Relaxed structures from a DFT study of these cases:
- the reaction Zr* + F* + CH3OH(g) → Zr(OCH3)* + HF(g) at a top Zr atom (originally bonded to already come out onto the surface, 6.4 Å from its site, and has 6 F) on fluorinated monoclinic ZrO2(-111), with 18.0 F per nm²
- the reaction Zr(OCH3)* + 3 F* → Zr vacancy + ZrF3(OCH3)(g) at a top Zr atom (originally bonded to already come out onto the surface, 6.4 Å from its site, and has 6 F) on fluorinated monoclinic ZrO2(-111), with 18.0 F per nm²
- the reaction Zr* + 4 F* → Zr vacancy + ZrF4(g) at a top Zr atom (originally bonded to already come out onto the surface, 6.4 Å from its site, and has 6 F) on fluorinated monoclinic ZrO2(-111), with 18.0 F per nm²
- the reaction Zr* + 4 F* + CH3OH(g) → Zr vacancy + ZrF3(OCH3)(g) + HF(g) at a top Zr atom (originally bonded to already come out onto the surface, 6.4 Å from its site, and has 6 F) on fluorinated monoclinic ZrO2(-111), with 18.0 F per nm²
- the reaction Zr* + F* + Si(CH3)3(OCH3)(g) → Zr(OCH3)* + SiF(CH3)3(g) at a top Zr atom (originally bonded to already come out onto the surface, 6.4 Å from its site, and has 6 F) on fluorinated monoclinic ZrO2(-111), with 18.0 F per nm²
- the reaction Zr* + 4 F* + Si(CH3)3(OCH3)(g) → Zr vacancy + ZrF3(OCH3)(g) + SiF(CH3)3(g) at a top Zr atom (originally bonded to already come out onto the surface, 6.4 Å from its site, and has 6 F) on fluorinated monoclinic ZrO2(-111), with 18.0 F per nm²
- a top Zr atom (originally bonded to already come out onto the surface, 6.4 Å from its site, and has 6 F) carrying 1 OCH3 (the surface has 1 F fewer) on fluorinated monoclinic ZrO2(-111), with 18.0 F per nm²

They can include metastable forms and reference structures, such as a clean host or a free molecule. Learned potentials proposed many of the starting structures, and made any amorphous part.

A slab (CF47H3O49Zr36), relaxed in r2SCAN+rVV10 with the first 48 atoms held:
136
Lattice="11.9703 0 0 -4.9808 11.1149 0 0 0 30" pbc="T T F"
F 9.416 1.998 6.005
F 3.769 5.708 6.004
F -1.879 9.416 6
F 6.556 1.361 6.582
F 0.907 5.067 6.582
F 7.224 8.771 6.582
F 2.499 2.951 6.812
F 8.819 6.657 6.812
F 3.168 10.36 6.813
F -0.054 2.424 6.918
F 6.268 6.127 6.92
F 0.618 9.832 6.919
F 1.662 0.015 7.116
F 7.983 3.722 7.116
F 2.332 7.427 7.116
F 10.669 0.321 7.457
F 5.018 4.027 7.457
F -0.633 7.733 7.457
Zr 9.733 2.516 7.792
Zr 4.082 6.221 7.793
Zr -1.568 9.925 7.79
O 4.276 0.652 7.855
O -1.375 4.358 7.854
O 4.945 8.062 7.856
Zr 6.382 0.217 8.083
Zr 0.73 3.923 8.081
Zr 7.05 7.628 8.082
Zr 3.832 2.529 8.253
Zr -1.818 6.235 8.253
Zr 4.502 9.94 8.254
F 8.421 0.907 8.529
F 2.77 4.612 8.528
F -2.88 8.319 8.529
Zr 0.496 0.382 8.725
Zr 6.815 4.087 8.724
Zr 1.165 7.793 8.724
F 1.828 2.098 8.913
F 8.149 5.802 8.914
F 2.499 9.507 8.915
O 5.924 2.207 8.965
O 0.273 5.912 8.964
O 6.593 9.617 8.966
O -0.662 2.122 9.224
O 5.658 5.827 9.225
O 0.008 9.533 9.225
O 8.57 3.279 9.473
O 2.92 6.984 9.473
O -2.73 10.69 9.473
O 3.839 2.945 10.205
O -1.811 6.655 10.204
O 4.53 10.415 10.188
O 6.664 0.239 10.537
O 1.011 3.929 10.525
O 7.328 7.637 10.545
O 0.233 0.311 10.821
O 6.55 4.006 10.815
O 0.895 7.698 10.843
Zr 5.572 2.021 11.13
Zr -0.103 5.74 11.149
Zr 6.199 9.441 11.15
O 4.259 0.461 11.31
Zr -0.272 2.353 11.28
O -1.391 4.155 11.299
O 4.906 7.865 11.259
Zr 6.035 6.074 11.358
Zr 0.391 9.771 11.35
Zr 8.604 3.559 11.49
Zr 2.959 7.246 11.536
Zr -2.686 10.96 11.528
O 9.773 1.772 11.625
O 4.07 5.433 11.6
O -1.588 9.143 11.555
Zr 8.45 0.177 11.78
Zr 2.775 3.857 11.792
Zr -2.873 7.576 11.775
O 2.466 9.319 12.035
O 1.732 1.898 12.138
O 8.086 5.589 12.082
O 7.391 2.007 12.321
O -3.982 9.4 12.346
O 1.652 5.651 12.382
O 4.509 2.929 12.663
O -1.167 6.625 12.703
O 5.133 10.313 12.667
F -0.218 2.78 13.419
O 6.064 6.471 13.426
O 0.417 9.963 13.409
O 2.738 0.017 13.625
O 3.317 7.457 13.633
F 9.278 4.058 13.664
O 8.05 0.025 13.917
O 2.447 3.712 13.931
O -3.251 7.467 13.924
O 6.654 3.824 14.077
F 0.843 7.463 14.104
Zr 2.198 9.212 14.144
O 0.176 0.205 14.156
Zr 7.713 5.559 14.209
F 5.62 1.222 14.297
Zr 1.575 1.682 14.269
F -0.135 5.02 14.55
F 6.238 8.85 14.525
Zr 4.675 3.465 14.59
Zr -3.64 9.543 14.609
Zr 2.049 5.675 14.7
Zr -1.222 7.105 14.7
Zr 5.211 10.948 14.682
O 9.696 1.793 14.822
Zr 7.55 1.959 14.858
O 4.122 5.319 15.048
O -1.605 9.026 15.09
Zr -0.682 10.813 15.143
Zr 4.884 7.236 15.173
F 3.459 1.887 15.32
F 3.981 9.294 15.345
Zr -1.43 3.538 15.46
O -2.427 5.621 15.668
F 0.376 2.478 15.768
F 6.679 6.157 15.839
F 1.089 9.712 15.772
F 2.043 0.046 15.879
F 2.699 7.247 15.92
F 8.412 3.491 15.989
F 5.822 2.79 16.131
F 1.722 4.752 16.328
F -0.11 6.888 16.29
F 7.965 8.762 16.315
F 7.563 0.834 16.386
F 5.843 10.784 16.476
F 4.516 0.165 16.958
F 5.064 7.612 17.01
C 9.245 6.017 17.073
H 8.79 7.004 17.062
F -1.296 3.637 17.322
H 8.551 5.288 17.478
H -1.79 6.013 17.623

A slab (CF47H3O49Zr36), relaxed in r2SCAN+rVV10 with the first 48 atoms held:
136
Lattice="11.9703 0 0 -4.9808 11.1149 0 0 0 30" pbc="T T F"
F 9.416 1.998 6.005
F 3.769 5.708 6.004
F -1.879 9.416 6
F 6.556 1.361 6.582
F 0.907 5.067 6.582
F 7.224 8.771 6.582
F 2.499 2.951 6.812
F 8.819 6.657 6.812
F 3.168 10.36 6.813
F -0.054 2.424 6.918
F 6.268 6.127 6.92
F 0.618 9.832 6.919
F 1.662 0.015 7.116
F 7.983 3.722 7.116
F 2.332 7.427 7.116
F 10.669 0.321 7.457
F 5.018 4.027 7.457
F -0.633 7.733 7.457
Zr 9.733 2.516 7.792
Zr 4.082 6.221 7.793
Zr -1.568 9.925 7.79
O 4.276 0.652 7.855
O -1.375 4.358 7.854
O 4.945 8.062 7.856
Zr 6.382 0.217 8.083
Zr 0.73 3.923 8.081
Zr 7.05 7.628 8.082
Zr 3.832 2.529 8.253
Zr -1.818 6.235 8.253
Zr 4.502 9.94 8.254
F 8.421 0.907 8.529
F 2.77 4.612 8.528
F -2.88 8.319 8.529
Zr 0.496 0.382 8.725
Zr 6.815 4.087 8.724
Zr 1.165 7.793 8.724
F 1.828 2.098 8.913
F 8.149 5.802 8.914
F 2.499 9.507 8.915
O 5.924 2.207 8.965
O 0.273 5.912 8.964
O 6.593 9.617 8.966
O -0.662 2.122 9.224
O 5.658 5.827 9.225
O 0.008 9.533 9.225
O 8.57 3.279 9.473
O 2.92 6.984 9.473
O -2.73 10.69 9.473
O 3.827 2.944 10.207
O -1.817 6.653 10.201
O 4.527 10.384 10.204
O 6.655 0.234 10.504
O 0.976 3.878 10.505
O 7.351 7.653 10.539
O 0.239 0.301 10.833
O 6.552 3.997 10.83
O 0.877 7.729 10.831
Zr 5.555 2.015 11.086
Zr -0.087 5.716 11.122
Zr 6.221 9.421 11.136
O 4.243 0.471 11.322
Zr -0.291 2.343 11.288
Zr 6.026 6.061 11.335
O 4.942 7.861 11.275
O -1.393 4.137 11.375
Zr 0.385 9.773 11.358
O 4.08 5.427 11.538
Zr 2.945 7.23 11.54
Zr -2.68 10.962 11.541
O 9.717 1.737 11.603
Zr 8.606 3.561 11.56
O -1.583 9.148 11.597
Zr 8.432 0.147 11.762
Zr 2.755 3.907 11.796
Zr -2.873 7.56 11.78
O 2.443 9.331 12.036
O 8.065 5.619 12.087
O 1.759 1.893 12.152
O 1.685 5.674 12.155
O 7.285 1.946 12.337
O -3.983 9.397 12.395
O 4.571 2.992 12.667
O -1.184 6.592 12.676
O 5.195 10.341 12.692
F -0.274 2.502 13.408
O 5.926 6.187 13.448
O 0.469 10.141 13.428
O 3.474 7.582 13.579
O 8.745 3.699 13.686
O -2.29 11.095 13.695
O 2.457 3.73 13.937
O -3.25 7.403 13.924
O 8.132 0.03 13.954
F 0.813 7.588 14.028
Zr 2.189 9.163 14.143
Zr 7.737 5.45 14.211
Zr 1.476 1.711 14.254
F 0.105 5.058 14.315
O 0.217 0.099 14.482
Zr 7.778 2.1 14.538
F 6.207 8.744 14.504
F 5.656 1.373 14.624
Zr 4.576 3.341 14.579
Zr -1.122 6.873 14.644
Zr -3.529 9.428 14.603
Zr 5.231 10.738 14.683
O 6.51 3.777 14.773
F 9.83 1.597 15.008
O -1.484 8.833 15.044
Zr 4.774 6.996 15.068
Zr -0.66 10.725 15.187
F 3.373 1.831 15.382
O 4.012 5.122 15.352
F 3.89 9.243 15.416
Zr 1.798 5.124 15.543
F -2.485 5.571 15.487
F 0.957 2.952 15.775
F 6.709 6.243 15.798
F 2.613 7.044 15.849
F 1.121 9.653 15.811
F -2.68 10.784 16.044
F 0.156 6.4 16.245
F 7.631 1.808 16.413
F 7.849 8.695 16.377
F 5.763 10.418 16.63
F 4.704 0.269 16.931
F 5.145 7.748 16.915
F 2.066 4.614 17.322
Zr 6.516 9 18.187
H 1.347 1.13 18.329
F 7.289 7.38 18.836
O -4.269 10.344 18.783
H 2.591 0.034 18.965
C 1.543 0.328 19.047
F 4.989 9.278 19.29
H 1.349 0.701 20.054

A slab (CF47H3O49Zr36), relaxed in r2SCAN+rVV10 with the first 48 atoms held:
136
Lattice="11.9703 0 0 -4.9808 11.1149 0 0 0 30" pbc="T T F"
F 9.416 1.998 6.005
F 3.769 5.708 6.004
F -1.879 9.416 6
F 6.556 1.361 6.582
F 0.907 5.067 6.582
F 7.224 8.771 6.582
F 2.499 2.951 6.812
F 8.819 6.657 6.812
F 3.168 10.36 6.813
F -0.054 2.424 6.918
F 6.268 6.127 6.92
F 0.618 9.832 6.919
F 1.662 0.015 7.116
F 7.983 3.722 7.116
F 2.332 7.427 7.116
F 10.669 0.321 7.457
F 5.018 4.027 7.457
F -0.633 7.733 7.457
Zr 9.733 2.516 7.792
Zr 4.082 6.221 7.793
Zr -1.568 9.925 7.79
O 4.276 0.652 7.855
O -1.375 4.358 7.854
O 4.945 8.062 7.856
Zr 6.382 0.217 8.083
Zr 0.73 3.923 8.081
Zr 7.05 7.628 8.082
Zr 3.832 2.529 8.253
Zr -1.818 6.235 8.253
Zr 4.502 9.94 8.254
F 8.421 0.907 8.529
F 2.77 4.612 8.528
F -2.88 8.319 8.529
Zr 0.496 0.382 8.725
Zr 6.815 4.087 8.724
Zr 1.165 7.793 8.724
F 1.828 2.098 8.913
F 8.149 5.802 8.914
F 2.499 9.507 8.915
O 5.924 2.207 8.965
O 0.273 5.912 8.964
O 6.593 9.617 8.966
O -0.662 2.122 9.224
O 5.658 5.827 9.225
O 0.008 9.533 9.225
O 8.57 3.279 9.473
O 2.92 6.984 9.473
O -2.73 10.69 9.473
O 3.827 2.944 10.207
O -1.817 6.654 10.201
O 4.527 10.384 10.205
O 6.654 0.234 10.503
O 0.976 3.878 10.505
O 7.35 7.653 10.539
O 0.238 0.301 10.833
O 6.553 3.997 10.83
O 0.877 7.729 10.831
Zr 5.555 2.014 11.086
Zr -0.087 5.716 11.122
Zr 6.221 9.421 11.136
O 4.242 0.472 11.321
Zr -0.291 2.343 11.288
Zr 6.026 6.061 11.335
O 4.942 7.861 11.275
O -1.394 4.137 11.375
Zr 0.386 9.773 11.358
O 4.08 5.427 11.538
Zr 2.945 7.23 11.54
Zr -2.68 10.963 11.541
O 9.718 1.737 11.604
Zr 8.607 3.56 11.56
O -1.583 9.148 11.598
Zr 8.432 0.146 11.764
Zr 2.756 3.906 11.796
Zr -2.873 7.56 11.78
O 2.443 9.332 12.036
O 8.065 5.619 12.087
O 1.758 1.892 12.153
O 1.685 5.674 12.155
O 7.286 1.945 12.338
O -3.983 9.398 12.395
O 4.571 2.991 12.667
O -1.185 6.592 12.675
O 5.195 10.341 12.693
F -0.273 2.505 13.409
O 5.927 6.185 13.447
O 0.47 10.144 13.428
O 3.474 7.584 13.577
O 8.746 3.698 13.687
O -2.29 11.095 13.695
O 2.459 3.731 13.936
O -3.25 7.404 13.924
O 8.132 0.031 13.954
F 0.81 7.591 14.023
Zr 2.189 9.164 14.143
Zr 7.737 5.45 14.21
Zr 1.476 1.712 14.256
F 0.105 5.06 14.313
O 0.217 0.1 14.479
Zr 7.779 2.1 14.54
F 6.21 8.745 14.505
F 5.657 1.373 14.628
Zr 4.577 3.341 14.579
Zr -1.122 6.873 14.643
Zr -3.531 9.428 14.603
Zr 5.232 10.738 14.684
O 6.511 3.777 14.775
F 9.833 1.596 15.007
O -1.486 8.834 15.045
Zr 4.773 6.994 15.066
Zr -0.661 10.724 15.184
F 3.374 1.832 15.382
O 4.011 5.121 15.353
F 3.891 9.246 15.417
Zr 1.798 5.124 15.543
F -2.484 5.572 15.486
F 0.959 2.959 15.773
F 6.711 6.246 15.796
F 2.61 7.046 15.843
F 1.12 9.653 15.811
F -2.685 10.788 16.043
F 0.156 6.402 16.244
F 7.638 1.8 16.415
F 7.85 8.699 16.381
F 5.774 10.418 16.633
F 4.697 0.263 16.933
F 5.133 7.741 16.909
F 2.065 4.622 17.324
Zr 6.513 8.991 18.186
H 2.502 0.175 18.56
F 7.217 7.333 18.818
O -4.224 10.253 18.86
C 1.713 0.063 19.307
F 4.972 9.315 19.258
H 1.24 1.032 19.482
H -2.826 10.824 20.241
